Relaxed structures from a DFT study of Si substituting for Ni at the (101) twin boundary in MnP-type NiSi

They can include metastable forms and reference structures, such as a clean host or a free molecule. Learned potentials proposed many of the starting structures, and made any amorphous part.

A periodic cell (Ni111Si113), relaxed in r2SCAN with the first 40 atoms held:
224
Lattice="6.6893 7.5588 0 -6.6893 7.5588 0 0 0 26.6576" pbc="T T T"
Si -4.18 5.128 0.208
Si 2.509 5.129 0.208
Si -0.836 4.463 0.3
Ni -2.244 6.385 0.345
Ni 0.572 6.385 0.345
Ni 4.445 6.385 0.345
Si -0.836 12.023 0.3
Ni 0.572 13.943 0.345
Ni -2.636 4.137 1.7
Ni 0.964 4.137 1.699
Ni -2.636 11.696 1.7
Ni 0.964 11.696 1.699
Si 0.841 1.821 1.822
Ni -4.182 7.773 1.778
Ni 2.507 7.773 1.778
Si -2.514 9.378 1.822
Si 0.841 9.38 1.822
Si 4.175 9.378 1.822
Ni -0.835 7.816 1.908
Ni 5.854 7.816 1.908
Ni -0.835 4.036 24.75
Ni -0.835 11.595 24.75
Si -2.514 5.599 24.836
Si 0.841 5.6 24.835
Si 4.175 5.599 24.836
Si 0.841 13.159 24.835
Ni 2.507 3.994 24.88
Ni 2.507 11.553 24.88
Ni -5.725 7.917 24.958
Ni -2.636 7.916 24.958
Ni 0.964 7.916 24.958
Ni 4.053 7.916 24.958
Ni -2.244 2.605 26.313
Ni 0.572 2.605 26.313
Ni -2.244 10.165 26.313
Ni 0.572 10.164 26.313
Si -0.836 8.243 26.357
Si 5.853 8.243 26.357
Si -4.18 8.908 26.449
Si 2.509 8.908 26.449
Si -2.505 6.305 2.583
Si 0.834 6.302 2.583
Si 4.181 6.303 2.584
Si 0.829 13.861 2.584
Si -0.834 4.368 3.19
Si -0.839 11.929 3.194
Si 2.508 4.404 3.316
Si 2.508 11.965 3.308
Si -4.183 8.859 3.824
Si 2.509 8.863 3.824
Si -0.838 1.303 3.882
Si -0.836 8.862 3.88
Ni -2.505 2.868 4.018
Ni 0.832 2.865 4.023
Ni -2.506 10.424 4.022
Ni 0.829 10.427 4.019
Ni -4.183 6.608 4.128
Ni -0.833 6.573 4.135
Ni 2.508 6.609 4.134
Ni -0.842 14.132 4.141
Ni -2.514 8.21 5.445
Ni 0.846 8.214 5.447
Ni 4.175 8.215 5.449
Ni -0.831 4.364 5.495
Ni 2.511 4.369 5.546
Ni -5.85 8.213 5.452
Ni -0.839 11.93 5.505
Ni 2.506 11.922 5.532
Si -2.505 5.94 5.669
Si 0.835 5.953 5.691
Si 4.181 5.956 5.696
Si 0.835 13.509 5.683
Si -2.503 2.858 6.285
Si 0.835 2.857 6.29
Si -2.512 10.413 6.286
Si 0.83 10.418 6.288
Si -4.182 8.492 7.017
Si -0.83 8.486 7.004
Si 2.509 8.49 7.021
Si 5.849 8.481 7.02
Si -4.182 5.398 7.631
Si -0.815 5.381 7.643
Si 2.513 5.407 7.654
Si -0.862 12.955 7.656
Ni -5.857 6.982 7.799
Ni -2.5 6.978 7.764
Ni 0.834 6.978 7.815
Ni 4.173 6.983 7.817
Ni -0.852 10.697 7.849
Ni -0.832 3.128 7.859
Ni 2.51 3.137 7.865
Ni 2.51 10.691 7.859
Ni -2.506 4.743 9.169
Ni 0.899 4.78 9.215
Ni 4.126 4.764 9.248
Ni 0.827 12.333 9.165
Ni -4.17 8.495 9.28
Ni -0.845 8.473 9.266
Ni 2.504 8.492 9.28
Ni 5.855 8.486 9.286
Si 0.841 2.491 9.437
Si 0.823 10.045 9.41
Si 4.181 10.04 9.456
Si -2.501 10.056 9.463
Si -2.523 6.941 9.988
Si -5.799 6.989 10.073
Si 0.789 6.978 10.099
Si 4.165 6.964 10.082
Si -4.194 5.049 10.718
Si -0.821 5.05 10.716
Si -0.825 12.655 10.727
Si 2.518 5.056 11.009
Ni 0.818 3.563 11.415
Ni 0.803 11.106 11.394
Si -0.845 1.996 11.483
Ni -2.517 3.59 11.461
Si -0.799 9.482 11.455
Si -4.204 9.554 11.485
Si 2.489 9.577 11.473
Ni -2.443 11.087 11.52
Ni -4.056 7.224 11.615
Ni -1.006 7.202 11.614
Ni 2.484 7.292 11.558
Ni 5.877 7.265 11.566
Ni -0.676 4.925 12.97
Si 0.787 6.862 12.981
Si 4.179 7.197 13.04
Ni -0.538 12.545 12.994
Ni 2.279 12.485 12.967
Si -2.538 6.259 13.119
Si -5.822 6.857 13.055
Si 3.938 4.708 13.445
Si -2.52 9.761 13.476
Si 4.176 10.332 13.521
Si 0.811 3.067 13.584
Si 0.814 10.627 13.593
Ni -0.719 1.159 13.679
Ni -4.477 8.734 13.673
Ni -0.564 8.709 13.665
Ni 2.378 8.727 13.659
Ni -0.904 3.435 15.048
Ni 2.689 3.449 15.001
Ni -1.049 11.013 14.981
Ni 2.557 10.992 15.043
Si -4.196 5.748 15.139
Si -0.827 5.744 15.128
Ni -2.512 7.353 15.106
Ni -5.865 7.327 15.242
Ni 0.893 7.258 15.182
Ni 4.172 7.371 15.247
Si -0.843 13.327 15.216
Si 2.541 5.727 15.289
Si -0.834 1.29 15.94
Si -4.18 8.817 15.92
Si -0.817 8.797 15.889
Si 2.494 8.854 15.928
Si 0.869 3.205 16.536
Si 0.785 10.76 16.526
Si -2.519 3.175 16.622
Si -2.502 10.697 16.685
Si -2.51 6.253 17.15
Si 0.823 6.256 17.229
Si 4.183 6.26 17.237
Si 0.837 13.826 17.223
Ni -0.838 4.696 17.349
Ni 2.509 4.681 17.396
Ni 0.824 8.534 17.45
Ni -0.83 12.248 17.378
Ni 2.496 12.26 17.351
Ni 0.841 0.993 17.472
Ni -2.49 8.502 17.459
Ni 4.176 8.541 17.493
Ni 0.846 3.199 18.84
Ni -4.169 6.91 18.783
Ni -0.846 6.903 18.789
Ni 2.497 6.911 18.808
Ni 5.854 6.909 18.808
Ni 0.818 10.758 18.834
Ni -2.515 3.197 18.863
Ni -2.502 10.757 18.896
Si -0.83 1.618 19.027
Si -4.174 9.171 19.016
Si -0.836 9.159 19.035
Si 2.489 9.181 19.009
Si -0.839 4.695 19.625
Si 2.506 12.263 19.62
Si 2.503 4.709 19.66
Si -0.829 12.268 19.654
Si -5.847 6.636 20.364
Si -2.507 6.627 20.366
Si 0.822 6.631 20.368
Si 4.179 6.637 20.372
Si 0.836 2.171 20.969
Si -2.507 9.72 20.992
Si 0.835 9.733 20.966
Si 4.181 9.722 20.977
Ni -4.181 8.139 21.12
Ni 2.503 8.145 21.118
Ni -2.517 4.426 21.201
Ni 0.829 4.43 21.207
Ni -0.835 8.139 21.163
Ni 5.856 8.145 21.158
Ni -2.511 11.99 21.215
Ni 0.85 11.993 21.204
Ni -0.838 2.792 22.52
Ni 2.505 2.83 22.528
Ni -0.834 10.353 22.521
Ni 2.507 10.387 22.526
Ni -5.855 6.644 22.633
Ni -2.506 6.643 22.632
Ni 0.826 6.642 22.636
Ni 4.184 6.644 22.637
Si -4.179 5.079 22.832
Si -0.843 5.079 22.776
Si 2.504 5.082 22.833
Si -0.833 12.642 22.777
Si -4.182 8.183 23.346
Si 2.506 8.181 23.344
Si -0.836 8.147 23.469
Si 5.854 8.146 23.465
Si 0.83 2.522 24.074
Si -2.506 10.083 24.074
Si 0.833 10.081 24.075
Si 4.183 10.082 24.074

A periodic cell (Ni111Si113), relaxed in r2SCAN with the first 40 atoms held:
224
Lattice="6.6893 7.5588 0 -6.6893 7.5588 0 0 0 26.6576" pbc="T T T"
Si -4.18 5.128 0.208
Si 2.509 5.129 0.208
Si -0.836 4.463 0.3
Ni -2.244 6.385 0.345
Ni 0.572 6.385 0.345
Ni 4.445 6.385 0.345
Si -0.836 12.023 0.3
Ni 0.572 13.943 0.345
Ni -2.636 4.137 1.7
Ni 0.964 4.137 1.699
Ni -2.636 11.696 1.7
Ni 0.964 11.696 1.699
Si 0.841 1.821 1.822
Ni -4.182 7.773 1.778
Ni 2.507 7.773 1.778
Si -2.514 9.378 1.822
Si 0.841 9.38 1.822
Si 4.175 9.378 1.822
Ni -0.835 7.816 1.908
Ni 5.854 7.816 1.908
Ni -0.835 4.036 24.75
Ni -0.835 11.595 24.75
Si -2.514 5.599 24.836
Si 0.841 5.6 24.835
Si 4.175 5.599 24.836
Si 0.841 13.159 24.835
Ni 2.507 3.994 24.88
Ni 2.507 11.553 24.88
Ni -5.725 7.917 24.958
Ni -2.636 7.916 24.958
Ni 0.964 7.916 24.958
Ni 4.053 7.916 24.958
Ni -2.244 2.605 26.313
Ni 0.572 2.605 26.313
Ni -2.244 10.165 26.313
Ni 0.572 10.164 26.313
Si -0.836 8.243 26.357
Si 5.853 8.243 26.357
Si -4.18 8.908 26.449
Si 2.509 8.908 26.449
Si -2.508 6.305 2.583
Si 0.835 6.303 2.583
Si 4.184 6.303 2.583
Si 0.828 13.861 2.584
Si -0.836 4.37 3.185
Si -0.837 11.928 3.195
Si 2.51 4.404 3.316
Si 2.505 11.963 3.312
Si -4.184 8.863 3.824
Si 2.507 8.862 3.825
Si -0.84 1.304 3.881
Si -0.836 8.859 3.881
Ni -2.507 2.868 4.019
Ni 0.83 2.868 4.018
Ni -2.504 10.424 4.022
Ni 0.829 10.424 4.024
Ni -4.186 6.609 4.13
Ni -0.836 6.572 4.133
Ni 2.51 6.608 4.135
Ni -0.84 14.133 4.14
Ni -5.853 8.214 5.447
Ni -2.514 8.21 5.445
Ni 4.173 8.215 5.449
Ni -0.834 4.364 5.488
Ni 2.513 4.371 5.545
Ni 0.845 8.212 5.453
Ni -0.837 11.928 5.505
Ni 2.503 11.921 5.538
Si -2.51 5.94 5.668
Si 0.836 5.949 5.683
Si 4.184 5.956 5.697
Si 0.835 13.513 5.69
Si -2.51 2.858 6.286
Si 0.834 2.859 6.285
Si -2.503 10.414 6.285
Si 0.83 10.416 6.292
Si -4.188 8.492 7.007
Si -0.836 8.487 7.013
Si 2.512 8.485 7.027
Si 5.852 8.485 7.016
Si -0.839 5.39 7.617
Si -0.843 12.957 7.641
Si -4.206 5.387 7.657
Si 2.532 5.404 7.667
Ni -5.857 6.978 7.815
Ni -2.521 6.977 7.764
Ni 0.833 6.982 7.799
Ni 4.188 6.983 7.817
Ni -0.838 3.129 7.854
Ni 2.519 3.141 7.853
Ni -0.841 10.693 7.861
Ni 2.503 10.69 7.865
Ni -2.506 4.742 9.169
Ni 0.843 4.775 9.165
Ni -2.453 12.324 9.247
Ni 0.771 12.339 9.214
Ni -4.173 8.473 9.266
Ni -0.85 8.494 9.28
Ni 2.507 8.486 9.287
Ni 5.861 8.491 9.28
Si 0.847 2.486 9.411
Si 0.828 10.049 9.437
Si 4.182 10.038 9.456
Si -2.518 10.057 9.462
Si -2.495 6.939 9.988
Si -5.808 6.976 10.1
Si 0.777 6.991 10.073
Si 4.197 6.965 10.082
Si -4.196 5.048 10.715
Si -0.822 5.05 10.719
Si 2.497 5.096 10.728
Si -0.846 12.615 11.008
Ni 0.865 3.548 11.394
Ni 0.85 11.122 11.414
Si -0.82 2.016 11.472
Ni -2.502 3.59 11.461
Si -4.221 9.483 11.457
Si -0.817 9.554 11.484
Si 2.513 9.556 11.484
Ni -2.575 11.088 11.519
Ni -4.012 7.202 11.613
Ni -0.965 7.224 11.616
Ni 2.482 7.266 11.564
Ni 5.876 7.291 11.559
Ni -4.342 4.925 12.97
Ni -0.608 4.926 12.967
Ni 2.21 4.987 12.994
Si -5.804 6.863 12.981
Si 4.18 7.191 13.04
Si -2.482 6.26 13.12
Si 0.803 6.858 13.054
Si -2.264 12.268 13.443
Si -2.5 9.764 13.477
Si 4.184 10.333 13.521
Si 0.858 3.068 13.593
Si 0.861 10.624 13.583
Ni -0.707 1.168 13.659
Ni -4.454 8.709 13.665
Ni -0.543 8.734 13.673
Ni 2.392 8.718 13.679
Ni -0.885 3.433 15.041
Ni 2.719 3.454 14.984
Ni -1.018 11.009 14.999
Ni 2.574 10.994 15.05
Si -4.194 5.745 15.127
Si -0.824 5.747 15.141
Ni -2.505 7.353 15.107
Si 2.511 5.77 15.214
Ni -5.914 7.258 15.182
Ni 0.843 7.328 15.242
Ni 4.189 7.371 15.247
Si -0.872 13.286 15.291
Si -0.823 1.296 15.928
Si -4.2 8.797 15.89
Si -0.837 8.82 15.92
Si 2.505 8.849 15.941
Si 0.885 3.201 16.526
Si 0.801 10.766 16.537
Si -2.497 3.175 16.621
Si -2.514 10.697 16.685
Si -2.506 6.253 17.151
Si 0.834 6.267 17.223
Si 4.178 6.261 17.236
Si 0.847 13.815 17.229
Ni 2.51 12.256 17.349
Ni 0.846 0.975 17.449
Ni -0.824 4.7 17.352
Ni 2.502 4.69 17.377
Ni -0.836 12.24 17.398
Ni -2.524 8.502 17.459
Ni 4.187 8.541 17.492
Ni 0.829 8.553 17.473
Ni 0.849 3.2 18.834
Ni -4.173 6.907 18.784
Ni -0.849 6.907 18.789
Ni 2.504 6.913 18.802
Ni 5.861 6.909 18.813
Ni 0.821 10.758 18.841
Ni -2.504 3.197 18.863
Ni -2.516 10.758 18.896
Si -0.82 1.614 19.021
Si -4.183 9.168 19.02
Si -0.846 9.163 19.03
Si 2.5 9.185 19.014
Si -0.834 4.698 19.625
Si 2.501 4.715 19.648
Si 2.511 12.26 19.62
Si -0.832 12.262 19.665
Si -5.846 6.631 20.367
Si -2.507 6.627 20.366
Si 0.823 6.636 20.365
Si 4.185 6.637 20.372
Si 0.836 2.174 20.964
Si -2.508 9.721 20.992
Si 0.835 9.73 20.97
Si 4.184 9.722 20.977
Ni -4.181 8.138 21.12
Ni 2.507 8.144 21.116
Ni -2.512 4.426 21.2
Ni 0.833 4.434 21.205
Ni -0.836 8.141 21.162
Ni 5.86 8.146 21.159
Ni -2.518 11.991 21.215
Ni 0.853 11.989 21.207
Ni -0.836 2.793 22.52
Ni 2.504 2.83 22.527
Ni -0.834 10.353 22.522
Ni 2.509 10.387 22.527
Ni -5.854 6.642 22.635
Ni -2.505 6.643 22.632
Ni 0.827 6.644 22.634
Ni 4.184 6.644 22.637
Si -4.177 5.079 22.833
Si -0.841 5.08 22.776
Si 2.503 5.083 22.834
Si -0.834 12.641 22.777
Si -4.182 8.183 23.346
Si 2.507 8.181 23.344
Si -0.837 8.147 23.468
Si 5.855 8.146 23.465
Si 0.831 2.522 24.075
Si -2.506 10.083 24.074
Si 0.834 10.081 24.074
Si 4.184 10.081 24.074

A periodic cell (Ni111Si113), relaxed in r2SCAN with the first 40 atoms held:
224
Lattice="6.6893 7.5588 0 -6.6893 7.5588 0 0 0 26.6576" pbc="T T T"
Si -4.18 5.128 0.208
Si 2.509 5.129 0.208
Si -0.836 4.463 0.3
Ni -2.244 6.385 0.345
Ni 0.572 6.385 0.345
Ni 4.445 6.385 0.345
Si -0.836 12.023 0.3
Ni 0.572 13.943 0.345
Ni -2.636 4.137 1.7
Ni 0.964 4.137 1.699
Ni -2.636 11.696 1.7
Ni 0.964 11.696 1.699
Si 0.841 1.821 1.822
Ni -4.182 7.773 1.778
Ni 2.507 7.773 1.778
Si -2.514 9.378 1.822
Si 0.841 9.38 1.822
Si 4.175 9.378 1.822
Ni -0.835 7.816 1.908
Ni 5.854 7.816 1.908
Ni -0.835 4.036 24.75
Ni -0.835 11.595 24.75
Si -2.514 5.599 24.836
Si 0.841 5.6 24.835
Si 4.175 5.599 24.836
Si 0.841 13.159 24.835
Ni 2.507 3.994 24.88
Ni 2.507 11.553 24.88
Ni -5.725 7.917 24.958
Ni -2.636 7.916 24.958
Ni 0.964 7.916 24.958
Ni 4.053 7.916 24.958
Ni -2.244 2.605 26.313
Ni 0.572 2.605 26.313
Ni -2.244 10.165 26.313
Ni 0.572 10.164 26.313
Si -0.836 8.243 26.357
Si 5.853 8.243 26.357
Si -4.18 8.908 26.449
Si 2.509 8.908 26.449
Si -2.504 6.304 2.585
Si 0.831 6.302 2.586
Si 4.182 6.305 2.583
Si 0.832 13.862 2.583
Si -0.835 4.367 3.195
Si -0.836 11.931 3.187
Si 2.511 4.407 3.316
Si 2.505 11.964 3.314
Si -4.175 8.863 3.822
Si 2.502 8.864 3.825
Si -0.835 1.309 3.881
Si -0.838 8.857 3.885
Ni -2.509 2.87 4.018
Ni 0.838 2.869 4.021
Ni -2.5 10.426 4.023
Ni 0.825 10.425 4.025
Ni -4.182 6.61 4.131
Ni -0.836 6.572 4.14
Ni 2.508 6.611 4.135
Ni -0.837 14.139 4.135
Ni -5.834 8.22 5.45
Ni 4.172 8.217 5.445
Ni -0.831 4.368 5.501
Ni 2.524 4.377 5.547
Ni -2.513 8.21 5.454
Ni 0.838 8.214 5.459
Ni -0.836 11.926 5.493
Ni 2.497 11.933 5.542
Si -2.51 5.947 5.687
Si 0.842 5.954 5.698
Si 4.19 5.959 5.686
Si 0.831 13.519 5.685
Si -2.515 2.866 6.282
Si 0.854 2.869 6.287
Si -2.501 10.409 6.29
Si 0.821 10.414 6.293
Si -0.83 0.941 6.983
Si -4.178 8.49 7.036
Si -0.839 8.479 7.038
Si 2.51 8.488 7.025
Si -0.83 5.403 7.629
Si -0.841 12.942 7.618
Si -4.202 5.41 7.658
Si 2.533 5.412 7.67
Ni -0.831 3.137 7.836
Ni -5.872 6.989 7.815
Ni -2.513 6.979 7.799
Ni 0.845 6.984 7.825
Ni 4.198 6.989 7.808
Ni 2.497 10.696 7.849
Ni 2.529 3.144 7.869
Ni -0.848 10.688 7.873
Ni -2.506 4.754 9.166
Ni 0.838 4.778 9.181
Ni -2.474 12.315 9.228
Ni 0.81 12.319 9.185
Ni -0.823 0.952 9.255
Ni -4.163 8.496 9.3
Ni -0.851 8.478 9.316
Ni 2.509 8.465 9.291
Si 0.855 2.496 9.413
Si 0.823 10.033 9.428
Si 4.176 10.042 9.41
Si -2.499 10.065 9.512
Si -5.984 7 10.117
Si -2.544 6.952 10.054
Si 0.879 6.986 10.129
Si 4.354 6.985 10.075
Si 2.497 5.022 10.732
Si -4.195 5.052 10.704
Si -0.834 5.083 10.711
Si -0.801 12.692 10.815
Si -0.838 1.906 11.396
Ni 0.783 3.528 11.411
Ni -2.484 3.567 11.419
Si 2.522 9.543 11.419
Ni 0.845 11.083 11.42
Si -4.201 9.54 11.507
Si -0.836 9.525 11.522
Ni -4.227 7.211 11.579
Ni -0.901 7.211 11.602
Ni 2.73 7.2 11.638
Ni -2.507 11.151 11.561
Ni 2.165 4.918 12.977
Ni -4.352 4.958 12.98
Ni -0.683 4.959 12.981
Si -5.969 6.784 12.993
Si 0.832 6.837 13.042
Si 4.197 8.377 12.988
Ni -0.581 12.413 13.008
Si 4.149 5.873 13.136
Si -2.565 6.619 13.087
Si -2.51 10.014 13.53
Ni -0.423 1.156 13.609
Si 0.869 3.068 13.609
Si -2.522 3.663 13.62
Si 0.786 10.611 13.617
Ni -4.391 8.676 13.668
Ni -0.645 8.668 13.69
Ni 2.112 8.738 13.651
Ni 2.651 3.408 15.029
Ni -0.83 3.465 15.073
Ni 4.209 7.29 15.059
Ni -0.987 10.938 15.053
Ni 2.486 11.016 15.078
Si 2.49 5.717 15.168
Si -4.198 5.758 15.18
Si -0.844 5.763 15.187
Ni -5.878 7.281 15.227
Ni -2.523 7.34 15.184
Si -0.817 13.238 15.169
Ni 0.836 7.292 15.254
Si -0.82 1.286 15.863
Si -4.204 8.801 15.924
Si -0.836 8.791 15.948
Si 2.503 8.824 15.882
Si -2.513 3.157 16.581
Si 0.888 3.188 16.564
Si 0.777 10.732 16.574
Si -2.518 10.689 16.667
Si -2.518 6.232 17.194
Si 0.84 6.24 17.235
Si 4.188 6.261 17.158
Si 0.821 13.802 17.224
Ni -0.838 4.683 17.369
Ni 2.526 4.692 17.37
Ni 4.191 8.512 17.416
Ni -0.852 12.238 17.382
Ni 2.497 12.24 17.367
Ni 0.812 0.972 17.466
Ni -2.524 8.493 17.485
Ni 0.853 8.527 17.479
Ni -2.51 3.19 18.842
Ni 0.835 3.191 18.844
Ni -4.19 6.894 18.79
Ni -0.841 6.892 18.796
Ni 2.523 6.905 18.787
Ni 5.839 6.901 18.792
Ni -2.516 10.74 18.889
Ni 0.831 10.74 18.851
Si -0.846 1.605 19.014
Si -4.197 9.158 19.019
Si -0.837 9.15 19.027
Si 2.52 9.169 19.002
Si -0.839 4.69 19.637
Si 2.508 4.703 19.637
Si -0.839 12.251 19.646
Si 2.505 12.252 19.632
Si -5.864 6.625 20.363
Si -2.511 6.624 20.366
Si 0.836 6.631 20.36
Si 4.183 6.622 20.369
Si 0.835 2.165 20.971
Si -2.51 9.71 20.988
Si 0.833 9.718 20.973
Si 4.182 9.725 20.962
Ni -4.188 8.13 21.122
Ni 2.512 8.137 21.113
Ni -2.517 4.425 21.206
Ni 0.841 4.428 21.202
Ni -0.836 8.132 21.163
Ni 5.851 8.14 21.152
Ni -2.516 11.979 21.212
Ni 0.84 11.982 21.204
Ni -0.84 2.791 22.516
Ni -0.837 10.347 22.523
Ni -4.185 10.384 22.529
Ni 2.508 10.383 22.522
Ni -5.861 6.641 22.632
Ni -2.508 6.641 22.634
Ni 0.831 6.641 22.631
Ni 4.185 6.64 22.634
Si -4.184 5.077 22.83
Si -0.838 5.079 22.773
Si 2.506 5.078 22.832
Si -0.837 12.635 22.776
Si -4.183 8.18 23.347
Si 2.508 8.179 23.342
Si -0.836 8.143 23.468
Si 5.852 8.146 23.463
Si 0.829 2.522 24.073
Si -2.506 10.082 24.075
Si 0.833 10.08 24.073
Si 4.183 10.081 24.073

A periodic cell (Ni111Si113), relaxed in r2SCAN with the first 40 atoms held:
224
Lattice="6.6893 7.5588 0 -6.6893 7.5588 0 0 0 26.6576" pbc="T T T"
Si -4.18 5.128 0.208
Si 2.509 5.129 0.208
Si -0.836 4.463 0.3
Ni -2.244 6.385 0.345
Ni 0.572 6.385 0.345
Ni 4.445 6.385 0.345
Si -0.836 12.023 0.3
Ni 0.572 13.943 0.345
Ni -2.636 4.137 1.7
Ni 0.964 4.137 1.699
Ni -2.636 11.696 1.7
Ni 0.964 11.696 1.699
Si 0.841 1.821 1.822
Ni -4.182 7.773 1.778
Ni 2.507 7.773 1.778
Si -2.514 9.378 1.822
Si 0.841 9.38 1.822
Si 4.175 9.378 1.822
Ni -0.835 7.816 1.908
Ni 5.854 7.816 1.908
Ni -0.835 4.036 24.75
Ni -0.835 11.595 24.75
Si -2.514 5.599 24.836
Si 0.841 5.6 24.835
Si 4.175 5.599 24.836
Si 0.841 13.159 24.835
Ni 2.507 3.994 24.88
Ni 2.507 11.553 24.88
Ni -5.725 7.917 24.958
Ni -2.636 7.916 24.958
Ni 0.964 7.916 24.958
Ni 4.053 7.916 24.958
Ni -2.244 2.605 26.313
Ni 0.572 2.605 26.313
Ni -2.244 10.165 26.313
Ni 0.572 10.164 26.313
Si -0.836 8.243 26.357
Si 5.853 8.243 26.357
Si -4.18 8.908 26.449
Si 2.509 8.908 26.449
Si -2.508 6.304 2.584
Si 0.831 6.303 2.583
Si 4.183 6.306 2.583
Si 0.831 13.861 2.586
Si -0.833 4.37 3.193
Si -0.84 11.931 3.195
Si 2.508 4.409 3.311
Si 2.506 11.962 3.315
Si -4.182 8.857 3.827
Si 2.504 8.869 3.825
Si -0.832 1.306 3.881
Si -0.845 8.863 3.88
Ni -2.501 2.871 4.018
Ni 0.836 2.867 4.025
Ni -2.511 10.427 4.024
Ni 0.821 10.429 4.02
Ni -4.184 6.607 4.134
Ni -0.838 6.574 4.138
Ni 2.506 6.616 4.13
Ni -0.84 14.135 4.141
Ni 0.829 8.219 5.45
Ni 4.178 8.217 5.445
Ni -0.826 4.375 5.501
Ni 2.511 4.365 5.536
Ni -5.844 8.215 5.459
Ni -2.516 8.211 5.454
Ni -0.849 11.936 5.506
Ni 2.503 11.927 5.542
Si -2.505 5.948 5.688
Si 0.84 5.959 5.685
Si 4.175 5.959 5.686
Si 0.828 13.514 5.698
Si -2.499 2.866 6.281
Si 0.842 2.856 6.293
Si -2.512 10.409 6.29
Si 0.811 10.428 6.286
Si -4.18 8.485 7.042
Si -0.841 8.484 7.031
Si 2.502 8.507 6.989
Si 5.85 8.484 7.019
Si -4.191 5.412 7.642
Si -0.818 5.404 7.645
Si 2.51 5.391 7.632
Si -0.863 12.964 7.657
Ni -0.829 3.136 7.845
Ni -5.869 6.985 7.826
Ni -2.507 6.979 7.799
Ni 0.849 6.99 7.815
Ni 4.162 6.989 7.808
Ni 2.499 10.699 7.841
Ni 2.517 3.133 7.877
Ni -0.858 10.7 7.863
Ni -2.508 4.756 9.167
Ni 0.86 4.761 9.185
Ni 4.151 4.756 9.227
Ni 0.833 12.337 9.181
Ni -4.166 8.48 9.316
Ni -0.854 8.497 9.299
Ni 2.496 8.512 9.257
Ni 5.851 8.466 9.291
Si 0.846 2.475 9.428
Si 4.185 10.044 9.41
Si 0.815 10.055 9.414
Si -2.518 10.066 9.512
Si -5.899 6.989 10.129
Si -2.474 6.954 10.055
Si 0.963 7.001 10.116
Si 4.007 6.984 10.076
Si -4.182 5.084 10.711
Si -0.822 5.056 10.705
Si -0.823 12.583 10.733
Si 2.474 5.131 10.812
Si -0.853 1.984 11.418
Ni 0.821 3.525 11.419
Ni -2.534 3.569 11.419
Si 2.508 9.467 11.398
Ni 0.885 11.087 11.411
Si -4.185 9.529 11.524
Si -0.819 9.539 11.506
Ni -4.118 7.214 11.602
Ni -0.79 7.212 11.58
Ni 5.63 7.2 11.639
Ni -2.511 11.153 11.561
Ni 2.25 4.856 13.006
Ni -4.334 4.961 12.981
Ni -0.664 4.96 12.981
Si -5.85 6.838 13.043
Si 0.952 6.787 12.993
Si 4.162 8.377 12.987
Ni -0.494 12.477 12.978
Si 4.209 5.873 13.135
Si -2.455 6.623 13.087
Si -2.508 10.016 13.53
Si 0.886 3.05 13.616
Si -2.497 3.669 13.62
Ni 2.094 8.717 13.61
Si 0.804 10.629 13.611
Ni -0.443 1.179 13.652
Ni -4.371 8.669 13.691
Ni -0.626 8.678 13.667
Ni -0.981 10.968 15.028
Ni 2.657 3.379 15.054
Ni -0.815 3.458 15.076
Ni 4.152 7.291 15.059
Ni 2.502 11.026 15.075
Si 2.486 5.682 15.166
Si -4.177 5.766 15.187
Si -0.823 5.758 15.182
Ni -2.494 7.341 15.185
Ni 0.857 7.282 15.227
Si -0.821 13.275 15.17
Ni -5.857 7.293 15.255
Si -0.832 1.267 15.883
Si -4.181 8.791 15.949
Si -0.813 8.803 15.923
Si 2.492 8.846 15.863
Si -2.503 3.159 16.582
Si 0.893 3.173 16.574
Si 0.781 10.75 16.564
Si -2.498 10.69 16.667
Si -2.498 6.233 17.195
Si 0.849 6.244 17.224
Si 4.173 6.262 17.158
Si 0.83 13.8 17.236
Ni -0.824 4.681 17.368
Ni 2.524 4.681 17.381
Ni 4.171 8.513 17.416
Ni 2.51 12.244 17.368
Ni -0.855 12.251 17.371
Ni 0.817 0.969 17.479
Ni -2.489 8.494 17.485
Ni 0.858 8.532 17.466
Ni -2.508 3.191 18.843
Ni -4.177 6.896 18.792
Ni -0.828 6.892 18.795
Ni 2.519 6.905 18.788
Ni 5.836 6.903 18.791
Ni 0.832 10.75 18.845
Ni 0.837 3.183 18.851
Ni -2.503 10.741 18.889
Si -0.85 1.604 19.015
Si -4.183 9.159 19.014
Si -0.823 9.151 19.034
Si 2.516 9.173 19.002
Si -0.833 4.688 19.637
Si 2.51 4.699 19.641
Si -0.837 12.257 19.642
Si 2.51 12.256 19.633
Si -5.86 6.631 20.359
Si -2.501 6.625 20.367
Si 0.839 6.627 20.364
Si 4.182 6.623 20.369
Si 0.838 2.16 20.973
Si -2.505 9.711 20.988
Si 0.835 9.724 20.971
Si 4.183 9.725 20.962
Ni -4.18 8.131 21.12
Ni 2.511 8.139 21.112
Ni -2.513 4.426 21.206
Ni 0.844 4.424 21.205
Ni -0.83 8.132 21.165
Ni 5.851 8.139 21.154
Ni -2.512 11.98 21.212
Ni 0.842 11.987 21.202
Ni -0.839 2.789 22.517
Ni -0.834 10.348 22.523
Ni -4.181 10.383 22.529
Ni 2.509 10.385 22.522
Ni -5.859 6.641 22.63
Ni -2.504 6.641 22.635
Ni 0.833 6.641 22.633
Ni 4.184 6.641 22.634
Si -4.181 5.079 22.83
Si -0.836 5.078 22.774
Si 2.507 5.077 22.833
Si -0.836 12.637 22.776
Si -4.182 8.18 23.346
Si 2.508 8.181 23.342
Si -0.834 8.144 23.469
Si 5.852 8.145 23.463
Si 0.83 2.522 24.072
Si -2.505 10.082 24.075
Si 0.835 10.08 24.074
Si 4.184 10.081 24.073
